Relaxed surfaces of SiC (R3m)

Miller indices refer to the conventional cell with roughly a = 3.1 Å, c = 60.5 Å. A slab's termination, or an adsorbate's site, needn't be the most stable one. Unless it was free, the lattice is the bulk crystal's, which may come from another functional.

A (11-20) slab (56 C and 56 Si atoms), relaxed in r2SCAN:
112
Lattice="5.333 0 0 1.7777 20.1368 0 0 0 22.957" pbc="T T F"
C 5.331 1.811 6.843
C 5.321 14.391 6.841
C 1.726 4.317 6.929
C 5.313 6.877 6.862
C 3.537 9.384 6.87
C 1.766 11.891 6.867
C 3.589 16.894 6.929
C 5.33 19.452 6.86
Si 5.134 0.077 7.093
Si 1.573 2.579 7.106
Si 5.491 5.131 7.083
Si 3.734 7.643 7.107
Si 1.959 10.15 7.102
Si 5.517 12.654 7.086
Si 3.745 15.157 7.105
Si 5.155 17.709 7.084
Si 4.442 2.479 8.328
Si 0.893 7.515 8.342
Si 4.448 10.032 8.343
Si 2.669 12.547 8.339
Si 6.209 15.06 8.327
Si 4.425 20.099 8.338
C 2.677 1.84 8.386
C 4.425 4.362 8.38
Si 2.668 4.989 8.365
C 2.65 6.866 8.381
C 0.873 9.387 8.382
C 4.43 11.905 8.379
C 2.641 14.423 8.388
C 6.225 16.943 8.379
Si 2.649 17.57 8.363
C 2.666 19.449 8.377
C 5.318 1.862 9.929
Si 1.769 2.488 9.95
C 1.787 4.381 9.943
C 5.346 6.897 9.932
C 3.568 9.413 9.933
Si 1.789 10.042 9.95
C 1.789 11.93 9.932
Si 5.342 12.557 9.947
C 5.333 14.446 9.929
Si 3.549 15.072 9.949
C 3.531 16.965 9.943
Si 5.308 17.594 9.949
C 5.306 19.483 9.93
Si 7.087 20.109 9.946
Si 5.343 5.009 9.95
Si 3.568 7.526 9.95
C 2.665 1.85 11.478
Si 4.444 2.481 11.478
C 4.441 4.376 11.478
Si 2.664 5 11.478
C 2.667 6.889 11.478
Si 0.888 7.517 11.478
C 0.889 9.405 11.478
Si 4.443 10.033 11.478
C 4.443 11.922 11.478
Si 2.662 12.548 11.478
C 2.653 14.434 11.478
Si 6.207 15.066 11.478
C 6.21 16.962 11.478
Si 2.654 17.585 11.478
C 2.653 19.475 11.478
Si 4.434 20.1 11.478
C 5.318 1.862 13.028
Si 1.769 2.488 13.007
C 1.787 4.381 13.014
Si 5.343 5.009 13.007
C 5.346 6.897 13.025
Si 3.568 7.526 13.007
C 3.568 9.413 13.024
Si 1.789 10.042 13.007
C 1.789 11.93 13.025
Si 5.342 12.557 13.01
C 5.333 14.446 13.028
Si 3.549 15.072 13.008
C 3.531 16.965 13.014
Si 5.308 17.594 13.008
C 5.306 19.483 13.027
Si 7.087 20.109 13.01
C 2.677 1.84 14.571
Si 4.442 2.479 14.629
C 4.425 4.362 14.577
Si 2.668 4.989 14.592
C 2.65 6.866 14.575
Si 0.893 7.515 14.615
C 0.873 9.387 14.575
Si 4.448 10.032 14.614
C 4.43 11.905 14.578
Si 2.669 12.547 14.618
C 2.641 14.423 14.569
Si 6.209 15.06 14.63
C 6.225 16.943 14.577
Si 2.649 17.57 14.594
C 2.666 19.449 14.58
Si 4.425 20.099 14.619
Si 3.734 7.643 15.85
Si 5.134 0.077 15.864
Si 1.573 2.579 15.851
Si 5.491 5.131 15.874
Si 1.959 10.15 15.855
Si 5.517 12.654 15.871
Si 3.745 15.157 15.852
Si 5.155 17.709 15.873
C 1.726 4.317 16.028
C 3.589 16.894 16.028
C 5.331 1.811 16.114
C 5.313 6.877 16.095
C 3.537 9.384 16.087
C 1.766 11.891 16.09
C 5.321 14.391 16.116
C 5.33 19.452 16.097

A (01-15) slab (64 C and 64 Si atoms), relaxed in r2SCAN with the first 56 atoms held:
128
Lattice="6.158 0 0 1.5395 20.6213 0 0 0 23.5672" pbc="T T F"
Si 1.539 10.539 9.789
Si 4.618 10.539 9.789
C 3.079 15.039 9.872
C 6.158 15.039 9.872
Si 3.079 7.891 10.115
Si 6.158 7.891 10.115
C 1.539 20.141 10.087
C 4.618 20.141 10.087
C 1.539 12.382 10.196
C 4.618 12.382 10.196
Si 1.539 5.244 10.441
Si 4.618 5.244 10.441
C 3.079 9.735 10.522
C 6.158 9.735 10.522
Si 3.079 2.596 10.766
Si 6.158 2.596 10.766
C 1.539 7.087 10.847
C 4.618 7.087 10.847
Si 1.539 15.459 10.875
Si 4.618 15.459 10.875
Si 3.079 20.566 11.092
Si 6.158 20.566 11.092
C 3.079 4.439 11.173
C 6.158 4.439 11.173
C 1.539 17.302 11.281
C 4.618 17.302 11.281
C 1.539 1.794 11.5
C 4.618 1.794 11.5
Si 1.539 12.616 12.068
Si 4.618 12.616 12.068
Si 3.079 17.723 12.285
Si 6.158 17.723 12.285
Si 3.079 9.964 12.393
Si 6.158 9.964 12.393
C 1.539 14.465 12.476
C 4.618 14.465 12.476
Si 1.539 7.317 12.719
Si 4.618 7.317 12.719
C 3.079 19.566 12.691
C 6.158 19.566 12.691
C 3.079 11.807 12.799
C 6.158 11.807 12.799
Si 3.079 4.669 13.044
Si 6.158 4.669 13.044
C 1.539 9.161 13.125
C 4.618 9.161 13.125
Si 1.539 2.021 13.37
Si 4.618 2.021 13.37
C 3.079 6.513 13.451
C 6.158 6.513 13.451
Si 3.079 14.884 13.478
Si 6.158 14.884 13.478
Si 1.539 19.992 13.695
Si 4.618 19.992 13.695
C 1.539 3.865 13.777
C 4.618 3.865 13.777
Si 3.075 11.096 7.016
Si 6.161 11.097 7.02
Si 1.54 13.848 7.122
Si 4.618 13.843 7.125
Si 2.702 18.996 7.274
Si 6.54 18.997 7.271
C 1.54 15.554 7.358
C 4.618 15.55 7.352
C 1.553 0.079 7.529
C 4.606 0.08 7.527
C 3.078 12.92 7.53
C 6.159 12.921 7.531
Si 3.079 5.777 7.605
Si 6.158 5.777 7.613
Si 1.54 8.525 7.847
Si 4.618 8.526 7.847
C 4.619 10.317 7.849
C 1.539 10.315 7.856
C 3.079 7.629 8.172
C 6.158 7.63 8.174
Si 3.082 16.026 8.208
Si 6.155 16.025 8.207
Si 3.08 0.451 8.418
Si 6.158 0.502 8.388
Si 1.544 3.23 8.461
Si 4.614 3.23 8.461
C 1.541 5.016 8.505
C 4.617 5.016 8.504
C 3.096 17.841 8.682
C 6.14 17.842 8.675
C 3.079 2.339 8.839
C 6.158 2.361 8.848
Si 3.079 13.205 9.483
Si 6.158 13.206 9.484
Si 1.536 18.302 9.692
Si 4.621 18.305 9.67
C 3.078 16.728 13.824
C 6.158 16.695 13.992
C 3.079 1.205 14.074
C 6.158 1.205 14.073
Si 3.079 11.934 14.674
Si 6.158 12.02 14.726
C 3.079 13.734 14.949
Si 1.612 17.095 14.931
Si 4.545 17.095 14.93
Si 1.531 9.446 15.15
Si 4.627 9.446 15.148
C 6.158 13.928 15.138
C 1.532 11.281 15.338
C 4.626 11.281 15.339
Si 3.078 6.782 15.395
Si 6.159 6.777 15.396
C 1.547 18.901 15.361
C 4.611 18.901 15.361
C 3.079 8.6 15.579
C 6.158 8.586 15.591
Si 1.541 4.117 15.741
Si 4.617 4.118 15.738
C 1.541 5.939 15.885
C 4.617 5.94 15.881
Si 1.633 14.164 15.994
Si 4.525 14.164 15.995
Si 3.08 1.459 16.053
Si 6.157 1.459 16.052
Si 3.079 19.593 16.131
Si 6.158 19.576 16.118
C 3.08 3.271 16.215
C 6.157 3.272 16.211
C 2.388 15.906 16.276
C 3.771 15.907 16.277
C 1.539 0.625 16.565
C 4.618 0.61 16.555

A (0001) slab (8 C and 8 Si atoms), relaxed in r2SCAN with the first 8 atoms held:
16
Lattice="3.079 0 0 -1.5395 2.6665 0 0 0 31.9693" pbc="T T F"
C 0 0 11.898
Si 0 1.778 12.526
C 0 1.778 14.413
Si 1.539 0.889 15.045
C 1.539 0.889 16.938
Si 0 1.778 17.564
C 0 1.778 19.451
Si 0 0 20.079
C 0 0 7.079
Si 1.539 0.889 7.431
C 1.539 0.889 9.43
Si 0 0 9.989
C 0 0 21.981
Si 1.539 0.889 22.593
C 1.539 0.889 24.515
Si 0 1.778 25.036

A (11-26) slab (56 C and 56 Si atoms), relaxed in r2SCAN with the first 44 atoms held:
112
Lattice="5.333 0 0 1.7777 20.3708 0 0 0 25.229" pbc="T T F"
C 0.889 8.609 10.665
C 5.333 18.795 10.665
Si 4.444 9.229 10.76
Si 1.778 19.415 10.76
C 5.333 0.91 11.045
C 4.444 11.096 11.045
Si 1.778 1.534 11.141
Si 2.666 11.716 11.14
C 1.778 3.406 11.427
C 2.666 13.581 11.425
Si 5.333 4.024 11.521
Si 6.222 14.206 11.521
C 5.333 5.89 11.807
C 6.222 16.078 11.807
Si 3.555 6.51 11.902
Si 2.666 16.696 11.902
C 3.555 8.377 12.187
C 2.666 18.562 12.187
Si 1.778 8.997 12.282
Si 4.444 19.182 12.282
C 2.666 0.677 12.567
C 1.778 10.863 12.567
Si 4.444 1.302 12.663
Si 5.333 11.483 12.662
C 4.444 3.173 12.949
C 5.333 13.349 12.947
Si 2.666 3.791 13.043
Si 3.555 13.973 13.043
C 2.666 5.657 13.329
C 3.555 15.845 13.329
Si 0.889 6.278 13.423
Si 5.333 16.463 13.423
C 0.889 8.144 13.709
C 5.333 18.329 13.709
Si 4.444 8.764 13.804
Si 1.778 18.949 13.804
C 5.333 0.444 14.089
C 4.444 10.631 14.089
Si 1.778 1.069 14.184
Si 2.666 11.25 14.184
C 1.778 2.94 14.471
C 2.666 13.116 14.469
Si 5.333 3.559 14.565
Si 6.222 13.741 14.565
Si 3.649 14.86 7.25
C 3.597 16.633 7.242
C 4.981 13.643 7.304
Si 5.136 17.455 7.566
C 5.328 19.211 7.607
C 4.584 12.346 7.881
C 5.334 1.31 7.98
Si 6.914 19.927 7.952
Si 1.576 2.035 8.349
Si 2.835 12.279 8.279
C 1.723 3.782 8.435
C 2.489 14.057 8.395
Si 6.091 14.584 8.488
Si 5.493 4.568 8.716
C 6.197 16.473 8.701
C 5.323 6.334 8.765
Si 2.642 17.1 8.782
Si 3.744 7.049 9.12
C 2.673 18.967 9.094
C 3.566 8.816 9.154
Si 4.436 19.627 9.177
C 2.681 1.112 9.502
Si 4.448 1.752 9.549
Si 1.976 9.479 9.489
C 1.788 11.292 9.455
Si 5.325 11.988 9.567
C 4.418 3.615 9.875
Si 2.661 4.235 9.958
C 5.321 13.819 9.995
Si 3.546 14.438 10.027
C 2.648 6.096 10.254
Si 0.89 6.74 10.331
C 3.53 16.307 10.277
Si 5.313 16.922 10.386
C 5.348 5.427 14.862
Si 3.573 6.058 14.94
C 6.246 15.601 14.85
Si 2.667 16.214 14.977
C 3.58 7.907 15.242
C 2.691 18.072 15.245
Si 1.796 8.523 15.31
Si 4.452 18.698 15.38
C 2.692 0.192 15.621
C 1.738 10.419 15.586
Si 5.31 11.083 15.744
Si 4.456 0.813 15.771
Si 3.787 13.659 15.854
C 4.424 2.682 16.009
C 5.364 12.878 15.96
Si 2.667 3.305 16.12
C 3.595 15.347 16.3
Si 5.175 16.146 16.258
C 2.651 5.166 16.387
Si 0.89 5.796 16.537
Si 6.935 18.626 16.631
C 5.357 17.837 16.744
C 0.864 7.659 16.758
Si 4.469 8.344 16.95
Si 1.59 0.728 17.001
C 4.423 10.176 17.069
C 1.791 20.305 17.14
Si 2.682 10.333 17.182
C 1.735 2.42 17.438
Si 5.497 3.241 17.408
Si 3.732 5.72 17.773
C 5.312 4.931 17.897
Si 2.026 8.28 18.039
C 3.534 7.41 18.264

A (11-23) slab (56 C and 56 Si atoms), relaxed in r2SCAN with the first 42 atoms held:
112
Lattice="5.333 0 0 -0.8888 20.1955 0 0 0 24.3212" pbc="T T F"
Si 3.555 14.564 10.17
C 3.555 16.452 10.314
Si 0 17.075 10.362
C 0 18.958 10.506
Si 1.778 19.583 10.554
C 2.666 1.269 10.697
Si 4.444 1.9 10.746
C 4.444 3.787 10.89
Si 2.666 4.411 10.938
C 2.666 6.293 11.082
Si 0.889 6.919 11.129
C 0.889 8.801 11.273
Si 4.444 9.427 11.321
C 4.444 11.31 11.465
Si 2.666 11.935 11.513
C 2.666 13.817 11.657
Si 0.889 14.447 11.705
C 0.889 16.334 11.849
Si 2.666 16.958 11.897
C 2.666 18.84 12.041
Si 4.444 19.466 12.089
C 0 1.152 12.232
Si 1.778 1.782 12.281
C 1.778 3.67 12.425
Si 0 4.294 12.473
C 0 6.176 12.617
Si 3.555 6.802 12.664
C 3.555 8.684 12.808
Si 1.778 9.31 12.856
C 1.778 11.192 13
Si 0 11.817 13.048
C 0 13.699 13.192
Si 3.555 14.329 13.24
C 3.555 16.217 13.384
Si 0 16.841 13.432
C 0 18.723 13.576
Si 1.778 19.348 13.624
C 2.666 1.035 13.767
Si 4.444 1.665 13.816
C 4.444 3.553 13.96
Si 2.666 4.176 14.008
C 2.666 6.058 14.152
C 1.732 11.574 6.899
C -0.013 14.111 7.004
Si 0.175 12.354 7.147
Si 3.749 14.862 7.327
C 3.606 16.609 7.301
C 0.016 19.162 7.434
Si -0.16 17.407 7.518
C 2.674 1.458 7.607
Si 1.597 19.902 7.723
Si 4.249 2.202 7.925
C 4.392 3.953 7.874
C 2.646 6.512 8.003
Si 2.822 4.744 8.092
C 0.86 9.023 8.215
Si 1.069 7.245 8.302
C 4.407 11.506 8.375
Si 2.628 12.12 8.38
Si 4.595 9.717 8.491
C 2.653 14.014 8.548
Si 0.887 14.66 8.54
C 0.914 16.537 8.744
Si 2.671 17.17 8.788
C 2.687 19.044 8.941
Si 4.448 19.692 8.963
C 0.022 1.37 9.143
Si 1.788 2.005 9.145
C 1.753 3.887 9.325
Si -0.006 4.509 9.363
C -0.026 6.392 9.511
Si 3.543 7.027 9.545
C 3.518 8.906 9.712
Si 1.761 9.572 9.768
C 1.777 11.428 9.932
Si 0.013 12.071 10.012
C 0.008 13.942 10.097
Si 0.902 6.7 14.189
C 0.915 8.56 14.329
Si 4.473 9.197 14.359
C 4.44 11.052 14.496
Si 2.68 11.684 14.615
C 2.642 13.56 14.734
Si 0.862 14.143 14.874
C 0.902 16.049 14.946
Si 2.661 16.683 15.008
C 2.683 18.567 15.131
Si 4.443 19.214 15.219
C 0.017 0.901 15.318
Si 1.782 1.533 15.421
C 1.748 3.42 15.517
Si -0.007 4.057 15.58
C -0.024 5.932 15.701
Si 3.563 6.604 15.805
C 3.572 8.479 15.89
Si 1.834 9.14 15.98
C 1.767 10.941 15.979
Si 0.063 11.534 16.098
Si 3.74 14.177 16.094
C -0.047 13.346 16.288
Si -0.169 16.726 16.29
C 3.598 15.907 16.388
Si 1.593 19.233 16.468
Si 4.24 1.551 16.648
C 0.014 18.453 16.639
C 2.672 0.752 16.846
Si 2.811 4.114 16.863
C 4.375 3.276 16.952
Si 1.044 6.643 17.028
Si 4.715 9.344 17.094
C 2.619 5.842 17.209
C 0.847 8.375 17.344

A (1 0 -1 10) slab (40 C and 40 Si atoms), relaxed in r2SCAN with the first 32 atoms held:
80
Lattice="3.079 0 0 0 22.0111 0 0 0 26.9868" pbc="T T F"
Si 0 3.717 11.13
Si 1.539 14.719 11.131
Si 1.539 1.053 11.334
Si 0 20.405 11.536
C 0 11.485 11.587
Si 0 6.739 11.739
Si 1.539 17.741 11.74
C 0 14.504 12.198
Si 0 9.758 12.349
C 1.539 6.526 12.805
C 0 17.522 12.809
C 0 3.857 13.011
Si 0 12.777 12.96
C 1.539 1.197 13.213
C 1.539 9.543 13.416
C 0 20.55 13.415
Si 1.539 4.794 13.569
Si 0 15.796 13.571
Si 0 2.13 13.773
C 1.539 12.562 14.026
Si 1.539 21.481 13.976
Si 1.539 7.816 14.178
Si 0 18.818 14.18
C 1.539 15.581 14.637
Si 1.539 10.835 14.789
C 0 7.602 15.244
C 1.539 18.599 15.248
Si 1.539 13.854 15.399
C 1.539 4.933 15.451
C 0 2.274 15.653
C 0 10.619 15.855
C 1.539 21.627 15.855
Si 0 5.179 7.065
Si 0 7.729 7.56
C 1.539 4.501 7.87
Si 0 10.622 8.139
C 0 1.802 8.2
Si 1.539 2.673 8.581
C 1.539 7.445 8.622
Si 0 13.331 8.622
C 1.539 21.129 8.55
C 0 18.422 8.703
Si 0 0.068 8.802
Si 1.539 19.352 9.034
C 1.539 10.374 9.202
Si 1.539 5.717 9.352
Si 0 16.831 9.397
C 1.539 13.396 9.745
Si 1.539 8.696 9.978
C 1.539 16.4 10.348
C 0 5.46 10.379
Si 1.539 11.688 10.539
C 1.539 2.818 10.565
C 0 0.128 10.808
C 0 8.464 11.015
C 1.539 19.475 11.008
Si 0 5.883 15.991
Si 1.539 16.831 16.098
Si 1.539 3.2 16.233
C 0 13.664 16.336
Si 0 0.536 16.384
Si 1.539 19.891 16.541
Si 0 8.904 16.674
Si 0 12.005 17.242
C 0 16.574 17.292
C 0 19.671 17.512
C 1.539 8.575 17.602
Si 0 14.703 17.893
C 0 5.944 17.957
C 1.539 3.278 18.16
Si 1.539 6.944 18.17
C 1.539 12.518 18.194
C 0 0.547 18.468
C 1.539 13.857 18.533
Si 0 18.052 18.516
Si 1.539 1.525 18.57
Si 0 4.251 18.861
Si 0 20.712 19.064
C 1.539 18.57 19.441
C 1.539 19.929 19.73

A (0001) slab (8 C and 8 Si atoms), relaxed in r2SCAN with the first 8 atoms held:
16
Lattice="3.079 0 0 -1.5395 2.6665 0 0 0 31.9636" pbc="T T F"
C 0 1.778 11.889
Si 0 0 12.516
C 0 0 14.404
Si 1.539 0.889 15.031
C 1.539 0.889 16.918
Si 0 1.778 17.55
C 0 1.778 19.444
Si 1.539 0.889 20.069
C 0 0 7.039
Si 1.539 0.889 7.404
C 1.539 0.889 9.396
Si 0 1.778 9.983
C 1.539 0.889 21.969
Si 0 0 22.584
C 0 0 24.503
Si 0 1.778 25.028

A (10-17) slab (64 C and 64 Si atoms), relaxed in r2SCAN with the first 56 atoms held:
128
Lattice="6.158 0 0 -1.5395 21.0761 0 0 0 24.3094" pbc="T T F"
C 0 6.372 10.442
C 3.079 6.372 10.442
Si 1.539 9.637 10.364
Si 4.618 9.637 10.364
C 1.539 14.378 10.759
C 4.618 14.378 10.759
C 0 17.041 10.867
C 3.079 17.041 10.867
Si 0 4.568 10.999
Si 3.079 4.568 10.999
C 1.539 19.706 10.974
C 4.618 19.706 10.974
C 1.539 1.305 11.077
C 4.618 1.305 11.077
Si 1.539 12.569 11.318
Si 4.618 12.569 11.318
C 0 9.3 11.398
C 3.079 9.3 11.398
Si 0 15.238 11.424
Si 3.079 15.238 11.424
Si 1.539 17.903 11.531
Si 4.618 17.903 11.531
Si 0 20.572 11.636
Si 3.079 20.572 11.636
C 1.539 4.231 12.034
C 4.618 4.231 12.034
Si 0 7.496 11.955
Si 3.079 7.496 11.955
C 0 12.227 12.354
C 3.079 12.227 12.354
Si 1.539 2.428 12.591
Si 4.618 2.428 12.591
Si 0 10.424 12.911
Si 3.079 10.424 12.911
C 1.539 7.159 12.99
C 4.618 7.159 12.99
C 0 15.165 13.307
C 3.079 15.165 13.307
C 1.539 17.828 13.414
C 4.618 17.828 13.414
Si 1.539 5.355 13.547
Si 4.618 5.355 13.547
C 0 20.493 13.521
C 3.079 20.493 13.521
C 0 2.092 13.625
C 3.079 2.092 13.625
C 1.539 10.087 13.946
C 4.618 10.087 13.946
Si 0 13.356 13.866
Si 3.079 13.356 13.866
Si 1.539 16.025 13.972
Si 4.618 16.025 13.972
Si 0 18.69 14.078
Si 3.079 18.69 14.078
Si 0 0.284 14.184
Si 3.079 0.284 14.184
C 0.723 2.575 7.171
C 5.436 2.576 7.171
Si 0 6.546 7.17
Si 3.08 6.515 7.194
Si 1.44 0.96 7.671
Si 4.718 0.96 7.672
C 1.531 5.676 7.817
C 4.629 5.675 7.817
Si -0.001 8.978 7.82
Si 3.079 8.952 7.81
C -0.001 13.493 8.323
C 3.081 13.497 8.327
C 3.079 0.557 8.433
Si 1.465 3.846 8.372
Si 4.695 3.846 8.373
C 1.539 16.181 8.518
C 4.619 16.194 8.529
C 0.006 18.897 8.502
C 3.074 18.896 8.501
C 0 0.358 8.6
Si -0.001 11.808 8.821
Si 3.08 11.815 8.829
Si 1.538 14.358 8.756
Si 4.62 14.362 8.76
C 1.539 8.518 8.885
C 4.618 8.517 8.886
Si 0.009 17.111 8.878
Si 3.071 17.11 8.879
Si 1.54 19.719 8.997
Si 4.618 19.648 9.066
C 3.079 3.466 9.35
C 0.002 3.502 9.53
Si 1.538 6.766 9.455
Si 4.62 6.765 9.455
C 1.539 11.387 9.798
C 4.619 11.387 9.799
Si 3.079 1.671 10.018
Si 0 1.657 10.059
Si 4.618 8.274 14.543
C -0.027 4.96 14.6
C 3.108 4.963 14.605
Si 1.54 8.324 14.588
C 1.54 13.036 14.774
C 4.618 13.036 14.774
Si -0.004 3.18 15.213
Si 3.083 3.181 15.212
C -0.02 7.917 15.479
C 3.098 7.92 15.482
Si 1.54 11.27 15.475
Si 4.618 11.267 15.471
Si 0.379 6.26 15.859
Si 2.701 6.262 15.861
C 0 18.501 15.99
C 3.079 18.51 16.011
C 0.002 0.093 16.147
C 3.077 0.093 16.147
C 1.54 2.748 16.091
C 4.619 2.741 16.096
C 1.54 15.757 16.093
C 4.618 15.756 16.094
Si 0 16.715 16.275
Si 3.079 16.719 16.281
Si 1.54 1.063 16.473
Si 4.619 1.055 16.47
C -0.001 11.667 16.471
C 3.08 11.667 16.471
Si 1.54 13.825 16.453
Si 4.618 13.825 16.452
Si 1.528 19.368 16.813
Si 4.63 19.368 16.813
C 0 12.955 16.99
C 3.079 12.954 16.99

A (0 1 -1 23) slab (48 C and 48 Si atoms), relaxed in r2SCAN with the first 36 atoms held:
96
Lattice="3.079 0 0 1.5395 28.6951 0 0 0 24.7147" pbc="T T F"
C 3.079 13.14 10.311
Si 3.079 3.217 10.37
Si 3.079 20.912 10.602
C 1.539 27.171 10.623
Si 1.539 9.915 10.837
C 1.539 19.835 10.776
C 3.079 8.841 11.014
Si 3.079 23.946 11.149
C 3.079 1.507 11.167
Si 3.079 16.611 11.302
Si 1.539 5.617 11.541
C 1.539 15.538 11.48
C 3.079 4.545 11.719
Si 3.079 26.977 11.694
Si 3.079 12.314 12.006
C 3.079 22.241 11.951
Si 1.539 1.317 12.241
C 1.539 11.24 12.182
Si 1.539 19.013 12.474
C 3.079 25.271 12.494
C 3.079 17.936 12.647
Si 3.079 8.016 12.709
C 1.539 6.942 12.885
Si 1.539 22.047 13.021
C 3.079 28.302 13.038
Si 1.539 14.712 13.174
Si 3.079 3.718 13.412
C 3.079 13.639 13.351
C 1.539 2.645 13.59
Si 1.539 25.078 13.565
C 1.539 20.341 13.822
Si 1.539 10.414 13.877
C 3.079 9.34 14.054
Si 1.539 28.112 14.112
Si 3.079 17.113 14.345
C 1.539 23.371 14.365
C 1.54 23.692 7.05
C 3.079 3.083 7.231
Si 3.079 24.565 7.165
C 3.079 12.704 7.275
Si 1.54 13.542 7.34
Si 3.079 27.82 7.294
C 3.079 4.429 7.488
C 1.54 19.342 7.729
Si 3.079 20.226 7.828
Si 1.54 2.262 7.933
C 3.079 8.4 7.963
Si 1.539 9.255 8.061
C 3.079 26.107 8.176
C 1.54 15.126 8.321
Si 1.539 4.981 8.429
Si 3.079 16.097 8.419
C 1.539 0.469 8.646
Si 1.54 22.811 8.676
Si 3.079 11.814 8.908
C 3.079 21.75 8.87
C 1.54 10.782 9.108
Si 1.54 25.874 9.265
C 1.539 3.384 9.421
Si 1.54 18.536 9.392
Si 3.079 7.483 9.578
C 3.079 17.466 9.616
C 1.539 6.393 9.74
Si 3.079 0.232 9.775
C 1.54 24.136 10.071
Si 1.54 14.203 10.182
C 1.539 16.068 14.497
Si 1.54 6.086 14.585
C 3.079 5.03 14.761
Si 3.079 20.144 14.847
C 1.539 26.343 14.963
Si 3.079 12.884 15.109
C 1.539 11.809 15.234
Si 1.54 1.863 15.313
Si 3.079 23.117 15.404
C 3.079 0.789 15.457
C 3.079 18.499 15.672
Si 3.079 8.527 15.802
C 1.54 7.476 15.93
Si 3.079 26.139 16.089
C 3.08 21.43 16.166
C 3.079 14.265 16.303
Si 1.539 15.256 16.358
C 1.54 3.209 16.532
Si 3.079 4.168 16.616
Si 1.539 10.689 16.699
Si 1.539 18.357 16.742
C 3.079 24.359 16.869
Si 1.54 28.318 16.874
C 3.079 9.89 17.053
Si 1.54 21.097 17.232
C 3.079 27.551 17.25
Si 1.54 6.379 17.415
C 1.539 16.727 17.491
Si 1.54 23.645 17.674
C 3.079 5.604 17.779

A (01-12) slab (32 C and 32 Si atoms), relaxed in r2SCAN with the first 28 atoms held:
64
Lattice="3.079 0 0 0 20.2151 0 0 0 25.1753" pbc="T T F"
C 1.539 3.823 10.347
C 0 13.92 10.346
Si 0 17.059 10.623
Si 1.539 9.457 10.844
C 0 18.939 10.789
C 1.539 11.338 11.01
Si 0 6.873 11.508
C 0 8.754 11.674
Si 1.539 19.486 11.73
C 1.539 1.151 11.896
Si 1.539 4.29 12.173
Si 0 14.394 12.172
C 1.539 6.17 12.339
C 0 16.28 12.339
Si 0 1.702 12.837
Si 1.539 11.806 12.836
C 0 3.588 13.003
C 1.539 13.686 13.002
Si 1.539 16.824 13.279
C 1.539 18.705 13.445
Si 0 9.222 13.5
C 0 11.103 13.666
Si 1.539 6.639 14.165
C 1.539 8.519 14.331
Si 0 19.252 14.386
C 0 0.917 14.552
Si 0 4.055 14.829
Si 1.539 14.159 14.828
Si 0 14.992 7.074
C 0 16.698 7.181
C 1.539 14.106 7.593
Si 1.539 12.296 7.771
Si 1.539 17.38 7.905
Si 0 9.608 7.963
C 0 11.533 8.332
C 1.539 19.158 8.261
C 1.539 8.97 8.967
Si 0 19.822 8.965
Si 1.539 7.195 9.16
C 0 1.436 9.321
Si 0 4.39 9.547
C 0 6.3 9.54
Si 1.539 14.675 9.557
C 1.539 16.515 9.699
Si 1.539 1.929 10.133
Si 0 12.045 10.212
C 0 5.921 14.947
C 1.539 16.032 14.955
Si 1.539 1.512 15.466
C 1.539 3.352 15.637
Si 0 11.674 15.622
C 0 13.538 15.561
Si 0 16.436 15.855
Si 1.539 9.064 16.23
C 1.539 10.891 16.186
C 0 18.332 16.179
C 0 8.267 16.791
Si 0 6.431 16.873
Si 1.539 18.994 16.911
C 1.539 0.582 17.267
C 1.539 5.675 17.489
Si 1.539 3.863 17.565
Si 0 1.362 17.943
C 0 3.059 18.151

A (1 0 -1 25) slab (48 C and 48 Si atoms), relaxed in r2SCAN with the first 41 atoms held:
96
Lattice="3.079 0 0 -1.5395 29.9875 0 0 0 25.7433" pbc="T T F"
Si 1.539 1.39 10.661
C 1.539 22.963 10.681
C 1.539 15.628 10.833
Si 0 24.043 10.813
C 0 4.633 11.053
Si 0 9.378 11.111
C 1.539 27.286 11.205
Si 0 28.369 11.333
C 1.539 12.622 11.502
Si 1.539 17.369 11.558
C 0 1.629 11.721
Si 0 6.372 11.781
C 0 20.617 11.946
Si 1.539 21.695 12.08
C 1.539 9.616 12.173
Si 1.539 14.36 12.232
Si 0 3.366 12.451
C 0 24.939 12.471
C 0 17.604 12.624
Si 1.539 26.018 12.603
C 1.539 6.609 12.843
Si 1.539 11.354 12.902
C 0 29.262 12.995
Si 0 0.357 13.124
C 0 14.598 13.293
Si 0 19.345 13.349
C 1.539 3.604 13.512
Si 1.539 8.348 13.572
C 1.539 22.592 13.737
Si 0 23.671 13.87
C 0 11.592 13.963
Si 0 16.336 14.022
Si 1.539 5.342 14.242
C 1.539 26.914 14.262
C 1.539 19.579 14.414
Si 0 27.994 14.394
C 0 8.585 14.634
Si 0 13.33 14.692
C 0 1.25 14.786
Si 1.539 2.333 14.914
C 1.539 16.574 15.084
Si 0 7.816 7.051
C 1.539 11.619 7.261
Si 0 5.297 7.61
C 1.539 8.524 7.85
Si 0 2.416 8.234
Si 1.539 13.107 8.155
C 0 16.714 8.438
Si 1.539 10.345 8.536
C 1.539 5.605 8.666
Si 1.539 17.501 8.765
Si 1.539 29.705 8.767
C 0 21.022 8.899
C 0 13.669 9.012
Si 1.539 21.831 9.232
C 1.539 2.682 9.299
Si 1.539 7.339 9.36
C 0 25.319 9.452
C 0 10.564 9.671
Si 0 15.411 9.728
Si 1.539 26.141 9.737
C 0 29.653 9.903
Si 1.539 4.373 10.036
C 1.539 18.688 10.159
Si 0 19.745 10.241
C 0 7.633 10.396
Si 0 12.316 10.426
Si 1.539 21.308 15.187
C 0 5.619 15.334
Si 0 10.315 15.282
C 0 24.592 15.528
Si 1.539 25.634 15.731
C 1.539 13.64 15.921
Si 1.539 18.246 15.889
Si 0 7.394 16.089
C 0 21.671 16.073
C 0 28.934 16.074
C 1.539 10.568 16.237
Si 1.539 29.975 16.241
C 1.539 3.276 16.611
Si 1.539 15.509 16.578
Si 0 4.334 16.764
C 0 17.721 16.88
Si 0 23.253 16.907
C 1.539 7.73 17.221
Si 1.539 12.204 17.192
C 0 16.395 17.229
Si 0 27.457 17.185
C 1.539 26.609 17.3
Si 1.539 1.79 17.71
C 0 0.933 17.836
Si 1.539 9.549 17.807
C 0 11.716 18.135
Si 1.539 6.18 18.243
C 0 5.317 18.34
C 0 10.368 18.455
